Relaxed structures from a DFT study of an As vacancy near the interface of Al2O3 on cation-terminated In0.5Ga0.5As(001)

They can include metastable forms and reference structures, such as a clean host or a free molecule. Learned potentials proposed many of the starting structures, and made any amorphous part.

A periodic cell (Al58As47Ga28H2In28O98, charge -4, net moment 1 μB), relaxed in r2SCAN:
261
Lattice="11.849 0 0 0 11.7451 0 0.4268 0.5867 31.418" pbc="T T T"
Ga 9.11 3.174 0.041
In 6.679 5.786 0.082
In 0.555 0.074 0.192
O 7.906 10.599 0.192
Ga 2.756 3.377 0.314
In 11.443 6.671 0.328
In 6.097 0.015 0.53
Ga 3.141 9.23 1.015
Ga 8.913 9.209 0.964
As 7.636 1.896 1.527
As 4.416 4.866 1.51
As 10.301 4.701 1.629
As 1.625 7.527 1.83
As 1.76 1.702 1.856
As 7.342 7.57 1.937
As 10.567 10.775 1.852
As 4.741 10.505 2.346
In 5.917 3.311 3.035
Ga 8.898 0.364 3.07
In 0.068 3.219 3.141
Ga 8.86 6.093 3.146
Ga 3.199 6.205 3.272
In 0.112 9.14 3.315
Ga 3.109 0.32 3.366
In 7.282 10.399 4.295
As 4.538 7.884 4.511
As 10.242 1.815 4.624
As 1.706 4.692 4.604
As 10.341 7.492 4.602
As 4.411 1.89 4.717
As 7.51 4.663 4.662
As 1.702 10.58 4.797
Ga 8.745 8.87 5.892
In 5.863 6.221 6.017
In 5.892 0.195 6.052
In 11.802 0.288 6.099
Ga 8.872 3.204 6.114
Ga 2.972 3.252 6.126
In 0.087 6.098 6.092
Ga 3.064 9.004 6.128
As 10.137 10.47 7.435
As 1.602 1.74 7.584
As 7.504 1.699 7.561
As 4.344 4.71 7.583
As 10.278 4.665 7.576
As 7.523 7.535 7.605
As 1.612 7.611 7.604
As 4.306 10.562 7.646
Ga 8.897 0.23 8.971
In 5.948 3.211 9.014
Ga 2.976 6.144 9.04
Ga 8.906 6.112 9.04
In 5.945 9.078 9.022
In 11.782 9.098 8.961
Ga 2.937 0.254 9.064
In 11.857 3.194 9.054
As 4.338 1.747 10.51
As 10.255 1.69 10.505
As 1.602 4.697 10.528
As 7.557 4.661 10.531
As 4.353 7.582 10.521
As 10.274 7.588 10.524
As 1.536 10.531 10.505
As 7.555 10.53 10.517
Ga 2.979 3.227 11.948
Ga 2.924 9.038 11.906
In 5.986 0.304 11.958
In 11.842 0.251 12.013
Ga 8.932 3.203 11.962
In 5.983 6.149 12.003
In 11.877 6.153 12.034
Ga 8.896 9.041 11.973
As 4.327 10.505 13.307
As 1.586 1.808 13.425
As 4.373 4.653 13.446
As 7.572 1.799 13.465
As 10.307 4.632 13.511
As 1.612 7.643 13.529
As 7.58 7.588 13.53
As 10.245 10.487 13.471
Ga 3.014 0.279 14.698
Ga 8.937 0.292 14.869
Ga 3.015 6.111 14.894
In 5.94 9.162 14.851
In 5.914 3.187 14.976
Ga 8.967 6.085 15.01
In 11.739 8.992 15.029
In 11.919 3.232 15.061
As 1.568 10.689 16.185
As 4.444 1.459 16.307
As 4.459 7.573 16.349
As 7.41 10.779 16.303
As 10.352 1.597 16.465
As 7.6 4.545 16.498
As 1.767 4.696 16.476
As 10.309 7.451 16.657
Ga 2.845 9.037 17.4
Ga 8.715 9.139 17.465
Ga 3.067 2.914 17.61
In 6.383 6.46 17.765
In 0.422 0.502 17.984
Ga 8.893 2.867 17.976
O 1.518 7.943 18.164
In 6.082 0.45 18.267
In 0.38 6.139 18.254
O 7.35 8.171 18.384
O 1.63 2.125 18.602
O 7.911 1.538 18.929
O 4.35 3.312 18.948
H 9.683 3.775 18.966
O 2.781 10.001 19.092
O 8.741 10.159 19.135
O 3.452 6.023 19.519
O 4.322 0.686 19.625
Al 1.353 8.909 19.605
O 5.693 10.187 19.735
O 0.794 4.633 19.808
Al 4.638 4.819 19.78
O 6.133 5.809 19.789
Al 7.208 9.293 19.758
O 11.515 9.332 19.853
O 11.682 11.759 19.926
Al 1.196 2.962 20.089
Al 10.209 10.633 20.109
Al 4.031 10.761 20.135
O 11.873 7.002 20.547
Al 4.405 2.232 20.579
Al 8.07 1.479 20.735
O 11.514 2.496 20.85
O 6.32 2.194 20.894
Al 3.17 6.813 20.996
O 2.332 8.317 20.968
O 9.628 0.493 21.11
O 2.648 2.924 21.111
O 7.256 8.197 21.198
Al 0.532 5.533 21.271
O 4.81 4.018 21.379
Al 6.257 6.701 21.351
Al 11.05 8.361 21.373
O 9.632 9.567 21.438
O 8.623 3.099 21.507
Al 11.482 0.818 21.594
O 3.216 10.63 21.812
Al 6.759 3.682 21.904
O 7.406 11.923 21.913
Al 10.352 3.291 21.969
O 2.205 5.67 22.014
O 4.618 6.935 21.994
O 4.359 1.203 22.192
O 11.017 4.922 22.243
O 1.29 0.93 22.394
Al 3.131 4.078 22.45
O 6.988 5.432 22.361
O 9.94 7.405 22.493
Al 8.534 8.557 22.503
O 0.395 9.066 22.546
Al 2.21 9.252 22.483
Al 6.043 1.077 22.603
Al 9.047 11.475 22.793
Al 2.92 12.12 22.83
O 10.931 11.441 23.011
O 11.055 2.368 23.307
O 6.586 2.683 23.349
Al 10.336 6.037 23.505
O 1.655 3.752 23.616
O 4.219 4.751 23.706
O 2.939 8.112 23.653
O 8.598 9.962 23.677
Al 1.069 2.069 23.798
Al 3.849 6.559 23.806
O 7.653 7.682 23.843
Al 11.87 10.243 23.837
O 8.916 1.136 23.95
Al 7.333 5.979 24.047
O 1.848 10.338 24.096
O 9.009 5.17 24.247
O 2.845 1.302 24.366
O 6.243 12.19 24.367
O 11.807 6.366 24.458
Al 7.409 1.758 24.58
Al 1.231 5.103 24.746
O 5.319 6.813 24.74
Al 10.355 1.693 24.945
Al 8.222 8.939 25.106
Al 2.455 8.982 25.125
O 12.139 1.428 25.242
O 2.673 5.948 25.247
O 11.073 9.565 25.245
Al 5.085 4.679 25.266
O 6.846 4.791 25.254
O 6.4 9.545 25.384
O 9.532 7.569 25.564
Al 8.588 4.147 25.741
Al 11.456 7.775 25.735
O 10.301 3.373 25.837
Al 3.755 1.475 25.894
Al 5.447 8.161 25.904
Al 6.143 11.23 25.865
O 7.911 2.514 26.019
O 4.676 3.047 25.972
O 1.292 8.33 26.246
O 3.778 8.744 26.244
O 9.803 0.506 26.314
O 1.092 4.296 26.323
O 4.63 11.806 26.517
O 8.639 9.715 26.684
Al 10.337 10.513 26.714
Al 0.812 1.034 26.847
O 4.562 5.386 26.913
Al 2.669 5.107 27.041
O 2.457 1.492 27.127
Al 11.491 3.656 27.142
O 11.19 6.57 27.082
Al 9.424 6.675 27.084
O 6.614 7.481 27.083
O 12.183 11.155 27.062
O 7.014 12.057 27.21
O 8.733 5.088 27.255
Al 8.507 1.315 27.42
Al 2.669 8.098 27.65
Al 4.896 3.672 27.761
O 11.61 2.038 27.879
O 1.965 6.457 27.991
Al 7.662 8.881 28.044
O 3.15 3.809 28.214
Al 5.638 6.366 28.169
O 10.872 9.465 28.211
O 6.06 9.73 28.393
Al 5.487 12.085 28.387
O 4.962 2.08 28.454
O 8.629 2.719 28.506
O 6.26 4.658 28.5
Al 12.157 6.216 28.497
O 8.904 7.515 28.473
O 4.214 7.57 28.466
Al 0.462 10.368 28.61
Al 7.999 4.29 28.741
O 11.82 4.494 28.716
Al 3.137 1.937 28.785
O 2.052 9.512 28.756
O 9.342 12.137 28.899
O 3.769 11.881 29.141
Al 10.795 1.298 29.311
Al 10.019 8.514 29.488
Al 5.263 8.597 29.464
O 8.48 9.585 29.482
O 6.282 7.17 29.739
O 11.503 7.246 29.692
O 11.923 11.686 29.746
O 1.755 2.102 29.902
Al 3.111 10.481 29.866
Al 8.167 11.233 29.868
O 6.575 12.019 29.851
Al 0.713 3.526 30.072
O 8.419 4.867 30.38
O 10.961 2.655 30.545
O 4.304 9.414 30.65
H 4.146 3.249 30.712
O 1.575 4.659 31.066
O 10.407 8.799 31.213
O 2.346 10.843 31.387

A periodic cell (Al58As47Ga28H2In28O98, charge -4, net moment 1 μB), relaxed in r2SCAN:
261
Lattice="11.849 0 0 0 11.7451 0 0.4268 0.5867 31.418" pbc="T T T"
Ga 9.058 3.213 0.08
In 6.562 5.751 0.089
In 0.436 0.123 0.179
O 7.881 10.655 0.173
Ga 2.688 3.377 0.29
In 11.375 6.697 0.331
In 6.126 0.114 0.525
Ga 2.874 9.215 0.904
Ga 8.943 9.329 0.96
As 4.371 4.828 1.52
As 7.62 1.955 1.621
As 10.221 4.773 1.669
As 1.698 1.723 1.85
As 1.503 7.528 1.879
As 7.456 7.595 1.895
As 4.385 10.668 2.018
As 10.476 10.87 2.004
In 0.075 3.308 3.117
In 5.813 3.273 3.14
Ga 3.095 6.119 3.229
Ga 8.91 0.561 3.299
Ga 8.853 6.136 3.302
In 11.891 9.18 3.404
Ga 3.069 0.438 3.452
In 6.03 9.209 3.537
As 1.725 4.638 4.648
As 10.405 1.919 4.706
As 7.538 4.601 4.697
As 4.341 7.609 4.728
As 4.673 1.62 4.84
As 10.234 7.647 4.758
As 1.747 10.552 4.806
In 7.492 11.045 5.139
Ga 3.147 3.117 6.071
In 0.093 6.13 6.1
In 11.92 0.298 6.151
Ga 8.924 3.148 6.216
In 6.001 6.139 6.152
Ga 3.123 9.105 6.296
Ga 8.877 9.135 6.332
As 7.556 1.401 7.341
As 4.662 10.684 7.381
As 1.749 1.708 7.605
As 4.444 4.596 7.605
As 10.357 4.643 7.601
As 1.709 7.54 7.63
As 7.603 7.533 7.717
As 10.449 10.496 7.7
In 6.086 2.982 8.887
Ga 3.176 11.888 8.945
Ga 8.992 0.252 9.004
In 11.968 3.155 9.049
In 5.94 9.11 9.011
Ga 3.083 6.057 9.058
Ga 8.998 6.056 9.089
In 0.148 8.992 9.13
As 4.453 1.658 10.489
As 10.368 1.68 10.529
As 7.635 4.521 10.461
As 1.697 4.632 10.55
As 4.44 7.532 10.519
As 1.763 10.493 10.511
As 7.635 10.489 10.506
As 10.354 7.522 10.581
Ga 3.083 3.131 11.934
In 6.082 6.047 11.926
Ga 3.044 8.972 11.948
In 6.082 0.241 11.977
Ga 9.023 3.163 11.978
Ga 8.95 9.005 11.977
In 11.973 11.928 11.962
In 11.968 6.079 12.068
As 4.429 10.443 13.344
As 1.698 1.699 13.428
As 4.481 4.58 13.402
As 10.323 10.466 13.424
As 7.659 1.756 13.474
As 10.379 4.58 13.54
As 7.617 7.519 13.498
As 1.691 7.593 13.542
Ga 3.138 6.05 14.842
Ga 3.076 11.9 14.758
In 5.976 9.055 14.89
Ga 9.017 11.986 14.864
In 5.99 3.133 14.982
In 11.975 3.097 15.033
Ga 9.008 6.062 14.986
In 11.786 8.976 14.997
As 1.63 10.565 16.242
As 4.526 1.391 16.325
As 1.917 4.542 16.34
As 7.427 10.759 16.27
As 4.465 7.49 16.39
As 10.419 1.501 16.503
As 7.67 4.509 16.496
As 10.305 7.477 16.59
Ga 8.722 9.132 17.439
Ga 3.127 2.828 17.62
Ga 2.829 8.889 17.556
In 6.437 6.42 17.759
In 0.517 0.398 18.033
Ga 8.918 2.795 17.959
In 0.326 5.84 17.961
O 1.435 7.761 18.193
In 6.107 0.371 18.276
O 7.376 8.153 18.39
O 1.649 2.108 18.611
O 7.875 1.496 18.922
O 4.363 3.321 18.958
H 9.688 3.667 18.993
O 3.036 9.923 19.033
O 8.749 10.16 19.119
O 3.49 6.054 19.525
O 4.353 0.707 19.626
Al 0.969 8.367 19.733
Al 7.251 9.298 19.744
O 5.818 10.308 19.723
O 0.818 4.666 19.811
Al 4.651 4.832 19.777
O 6.161 5.801 19.797
O 11.324 9.263 19.864
O 11.692 11.706 19.966
Al 1.207 2.984 20.078
Al 10.165 10.665 20.114
Al 4.085 10.766 20.114
Al 4.413 2.246 20.579
Al 8.054 1.5 20.732
O 11.897 7.103 20.712
O 11.522 2.509 20.832
O 6.317 2.22 20.902
O 2.293 8.324 20.932
Al 3.197 6.851 20.991
O 9.621 0.538 21.092
O 2.65 2.944 21.112
O 7.233 8.225 21.203
Al 0.549 5.556 21.269
Al 6.254 6.716 21.344
O 4.811 4.046 21.385
O 8.613 3.13 21.493
Al 10.927 8.447 21.482
O 9.538 9.69 21.525
Al 11.477 0.831 21.584
O 3.231 10.65 21.799
Al 10.346 3.312 21.935
Al 6.754 3.712 21.902
O 7.398 11.952 21.921
O 2.222 5.701 22.01
O 4.627 6.984 22.002
O 4.35 1.232 22.198
O 10.988 4.965 22.2
O 1.276 0.95 22.393
Al 3.13 4.103 22.442
O 6.982 5.463 22.369
Al 2.178 9.294 22.422
O 9.844 7.455 22.522
Al 6.035 1.111 22.603
Al 8.434 8.622 22.553
O 0.35 9.146 22.551
Al 9.027 11.485 22.783
Al 2.91 12.138 22.823
O 10.903 11.5 23.034
O 11.043 2.418 23.296
O 6.575 2.722 23.352
Al 10.302 6.054 23.474
O 1.629 3.79 23.603
O 2.889 8.145 23.614
O 4.195 4.789 23.706
O 8.529 10.012 23.735
Al 1.054 2.1 23.789
Al 3.805 6.593 23.793
O 8.891 1.178 23.935
O 7.574 7.727 23.878
Al 11.859 10.318 23.861
Al 7.312 6.012 24.05
O 1.836 10.395 24.081
O 8.981 5.213 24.249
O 6.216 0.483 24.373
O 2.82 1.345 24.357
O 11.759 6.398 24.438
Al 7.389 1.789 24.58
Al 1.191 5.136 24.733
O 5.25 6.841 24.768
Al 10.331 1.724 24.914
Al 2.417 9.016 25.084
Al 8.158 8.981 25.146
O 12.111 1.457 25.233
O 2.631 5.98 25.245
O 11.033 9.617 25.248
Al 5.05 4.738 25.269
O 6.816 4.84 25.264
O 6.341 9.586 25.416
O 9.476 7.624 25.578
Al 8.553 4.181 25.735
Al 11.403 7.819 25.717
O 10.258 3.404 25.815
Al 3.708 1.524 25.891
Al 5.389 8.196 25.917
Al 6.089 11.277 25.868
O 7.859 2.553 26.032
O 4.632 3.096 25.974
O 1.248 8.356 26.197
O 3.724 8.799 26.222
O 9.754 0.545 26.295
O 1.041 4.338 26.315
O 4.58 11.857 26.526
O 8.583 9.756 26.719
Al 10.283 10.557 26.72
Al 0.756 1.084 26.852
O 4.52 5.422 26.925
Al 2.618 5.151 27.036
O 2.406 1.538 27.127
Al 11.433 3.705 27.126
O 11.145 6.621 27.074
Al 9.378 6.716 27.088
O 6.569 7.52 27.096
O 12.108 11.213 27.085
O 6.957 12.099 27.219
O 8.714 5.114 27.256
Al 8.462 1.343 27.398
Al 2.6 8.144 27.607
Al 4.851 3.712 27.754
O 11.55 2.094 27.874
O 1.907 6.504 27.982
Al 7.606 8.905 28.065
O 3.1 3.854 28.213
Al 5.591 6.394 28.165
O 10.81 9.503 28.225
O 4.157 7.611 28.421
O 6.012 9.765 28.432
Al 5.433 12.138 28.391
O 4.912 2.128 28.463
O 8.679 2.744 28.508
O 6.241 4.681 28.486
Al 12.102 6.261 28.492
O 8.851 7.537 28.487
Al 12.219 10.439 28.641
Al 7.984 4.306 28.736
O 11.764 4.54 28.705
O 1.966 9.561 28.688
Al 3.081 1.992 28.785
O 9.261 12.143 28.863
O 3.715 11.933 29.149
Al 10.658 1.394 29.284
Al 9.965 8.548 29.498
Al 5.176 8.621 29.457
O 8.417 9.593 29.515
O 11.426 7.265 29.702
O 6.188 7.189 29.759
Al 3.013 10.518 29.792
Al 8.099 11.25 29.848
O 11.782 11.773 29.756
O 1.694 2.148 29.9
O 6.526 12.074 29.858
Al 0.649 3.57 30.059
O 8.359 4.869 30.393
O 10.893 2.716 30.556
O 4.153 9.418 30.603
H 4.087 3.273 30.683
O 1.514 4.696 31.061
O 10.397 8.883 31.214
O 2.095 10.798 31.25

A periodic cell (Al58As47Ga28H2In28O98, charge -4, net moment 1 μB), relaxed in r2SCAN:
261
Lattice="11.849 0 0 0 11.7451 0 0.4268 0.5867 31.418" pbc="T T T"
Ga 9.106 3.171 0.056
In 6.693 5.739 0.07
In 0.436 0.096 0.2
O 7.92 10.649 0.164
Ga 2.714 3.393 0.311
In 11.387 6.687 0.349
In 6.14 0.071 0.525
Ga 2.996 9.215 0.965
Ga 8.95 9.317 0.993
As 4.335 4.939 1.485
As 7.618 1.942 1.597
As 10.245 4.735 1.656
As 1.718 1.704 1.848
As 1.523 7.558 1.879
As 7.425 7.673 1.98
As 10.42 10.896 2.07
As 4.578 10.562 2.176
In 5.848 3.389 2.997
In 0.085 3.286 3.122
Ga 8.87 6.138 3.231
Ga 3.098 6.155 3.234
Ga 3.082 0.36 3.379
Ga 8.744 0.522 3.415
In 0.045 9.196 3.38
In 6.392 9.253 3.929
As 4.573 1.788 4.685
As 10.348 1.927 4.693
As 1.738 4.649 4.656
As 7.521 4.647 4.668
As 10.305 7.561 4.687
As 4.381 7.676 4.72
As 1.73 10.58 4.81
In 6.646 0.104 5.369
Ga 8.693 9.012 5.978
In 11.857 0.311 6.125
Ga 3.088 3.162 6.126
In 0.127 6.135 6.117
In 5.945 6.131 6.147
Ga 8.947 3.258 6.178
Ga 3.123 9.128 6.258
As 4.637 10.714 7.403
As 7.583 1.617 7.458
As 10.214 10.483 7.476
As 1.689 1.719 7.595
As 4.381 4.64 7.624
As 10.351 4.7 7.622
As 1.679 7.625 7.626
As 7.568 7.545 7.664
Ga 3.13 0.206 8.95
Ga 8.963 0.236 8.979
In 6.012 3.098 8.971
In 5.952 9.122 8.995
In 11.849 9.09 8.999
In 11.931 3.179 9.061
Ga 3.029 6.133 9.058
Ga 8.963 6.113 9.085
As 1.674 10.532 10.442
As 4.402 1.706 10.511
As 10.321 1.678 10.506
As 7.605 4.594 10.491
As 1.656 4.69 10.537
As 4.416 7.584 10.509
As 7.605 10.522 10.51
As 10.325 7.589 10.551
Ga 3.042 3.211 11.94
Ga 2.984 9.027 11.9
In 6.048 0.282 11.974
Ga 8.987 3.182 11.963
In 6.046 6.117 11.963
Ga 8.941 9.046 11.984
In 11.941 11.965 11.964
In 11.926 6.14 12.05
As 4.379 10.486 13.316
As 1.638 1.792 13.408
As 4.427 4.651 13.435
As 7.627 1.786 13.474
As 10.347 4.617 13.51
As 1.661 7.641 13.527
As 7.625 7.563 13.515
As 10.323 10.483 13.453
Ga 3.058 12.011 14.693
Ga 3.06 6.107 14.886
In 5.991 9.136 14.852
Ga 8.995 12.014 14.863
In 5.954 3.175 14.973
In 11.954 3.201 15.044
Ga 9.003 6.068 15.01
In 11.782 8.979 15.034
As 1.601 10.687 16.187
As 4.471 1.456 16.304
As 7.461 10.76 16.294
As 4.484 7.57 16.359
As 10.386 1.587 16.467
As 7.632 4.54 16.5
As 1.794 4.683 16.453
As 10.342 7.437 16.664
Ga 2.863 9.035 17.414
Ga 8.742 9.127 17.487
Ga 3.08 2.901 17.604
In 6.405 6.449 17.767
In 0.44 0.485 17.997
Ga 8.933 2.872 17.978
In 0.422 6.129 18.221
O 1.526 7.942 18.169
In 6.105 0.453 18.272
O 7.368 8.162 18.393
O 1.636 2.125 18.596
O 7.949 1.558 18.934
O 4.348 3.313 18.949
H 9.736 3.794 18.948
O 2.769 9.998 19.103
O 8.738 10.159 19.15
O 3.436 6.022 19.527
O 4.309 0.68 19.632
Al 1.34 8.902 19.611
O 0.782 4.64 19.787
Al 4.627 4.822 19.78
O 6.12 5.813 19.791
Al 7.2 9.288 19.762
O 5.674 10.155 19.753
O 11.502 9.335 19.856
O 11.68 11.762 19.94
Al 1.19 2.968 20.076
Al 10.204 10.642 20.12
Al 4.024 10.756 20.141
O 11.868 7.01 20.544
Al 4.396 2.23 20.573
Al 8.074 1.484 20.736
O 11.511 2.503 20.837
O 6.316 2.19 20.888
Al 3.161 6.817 21.003
O 2.319 8.319 20.98
O 9.627 0.498 21.124
O 2.636 2.933 21.107
O 7.254 8.193 21.203
Al 0.526 5.537 21.256
O 4.804 4.017 21.378
Al 6.246 6.705 21.353
Al 11.039 8.364 21.376
O 8.618 3.106 21.504
O 9.626 9.579 21.457
Al 11.473 0.83 21.611
O 3.208 10.629 21.826
Al 6.745 3.682 21.897
O 7.4 11.92 21.906
Al 10.347 3.293 21.955
O 2.192 5.669 22.013
O 4.608 6.939 22.003
O 4.35 1.213 22.191
O 11.016 4.922 22.233
O 1.285 0.93 22.395
O 6.979 5.431 22.353
Al 3.119 4.079 22.451
O 9.927 7.404 22.494
Al 8.521 8.559 22.511
Al 2.192 9.256 22.492
Al 6.037 1.078 22.59
O 0.377 9.067 22.555
Al 9.034 11.47 22.795
Al 2.915 12.127 22.825
O 10.916 11.447 23.037
O 11.052 2.35 23.284
O 6.574 2.684 23.342
Al 10.334 6.031 23.493
O 1.643 3.751 23.622
O 4.202 4.757 23.707
O 2.914 8.108 23.662
O 8.575 9.96 23.691
Al 1.069 2.063 23.802
Al 3.828 6.56 23.81
O 7.63 7.677 23.845
O 8.892 1.147 23.939
Al 11.848 10.238 23.853
Al 7.343 5.968 24.032
O 1.824 10.335 24.111
O 9.006 5.159 24.227
O 2.833 1.307 24.364
O 6.223 12.188 24.359
O 11.79 6.359 24.466
Al 7.384 1.758 24.578
Al 1.215 5.096 24.757
O 5.279 6.807 24.77
Al 10.347 1.673 24.917
Al 8.19 8.932 25.116
Al 2.429 8.98 25.132
O 12.127 1.416 25.239
O 6.838 4.796 25.244
Al 5.07 4.705 25.272
O 2.658 5.937 25.268
O 11.049 9.559 25.263
O 6.366 9.538 25.391
O 9.503 7.562 25.569
Al 8.579 4.135 25.715
Al 11.43 7.769 25.741
O 10.283 3.354 25.805
Al 3.732 1.485 25.895
Al 5.41 8.159 25.924
Al 6.107 11.227 25.853
O 7.876 2.512 26.027
O 4.658 3.057 25.972
O 1.267 8.317 26.247
O 1.063 4.293 26.333
O 3.746 8.757 26.257
O 9.777 12.232 26.28
O 4.598 11.807 26.512
O 8.603 9.7 26.703
Al 10.302 10.504 26.731
Al 0.781 1.035 26.855
O 4.551 5.382 26.939
O 2.429 1.495 27.126
Al 11.449 3.656 27.133
Al 2.644 5.109 27.058
O 11.165 6.577 27.096
Al 9.399 6.669 27.09
O 6.587 7.48 27.096
O 12.132 11.165 27.1
O 8.745 5.062 27.232
O 6.979 12.048 27.201
Al 8.489 1.277 27.38
Al 2.622 8.099 27.654
Al 4.887 3.665 27.759
O 11.576 2.043 27.876
O 1.925 6.455 28.013
Al 7.617 8.857 28.059
O 3.136 3.806 28.222
Al 5.628 6.352 28.183
O 10.821 9.464 28.242
O 6.018 9.734 28.414
Al 5.453 12.071 28.384
O 4.94 2.072 28.453
O 8.754 2.672 28.479
O 6.29 4.625 28.479
Al 12.116 6.215 28.519
O 8.871 7.497 28.483
O 4.175 7.565 28.458
Al 8.04 4.232 28.704
O 11.78 4.489 28.716
Al 12.236 10.395 28.658
Al 3.11 1.94 28.784
O 1.981 9.52 28.751
O 9.289 12.069 28.843
O 3.735 11.881 29.141
Al 10.667 1.349 29.279
Al 9.971 8.507 29.513
Al 5.206 8.589 29.469
O 8.415 9.543 29.519
O 6.236 7.169 29.747
O 11.439 7.234 29.72
Al 3.039 10.49 29.843
Al 8.121 11.205 29.846
O 11.803 11.725 29.78
O 1.731 2.1 29.904
O 6.546 12.026 29.854
Al 0.681 3.516 30.06
O 8.492 4.794 30.315
O 10.933 2.649 30.564
O 4.208 9.403 30.635
H 4.125 3.276 30.722
O 1.524 4.656 31.065
O 10.394 8.859 31.235
O 2.202 10.831 31.339
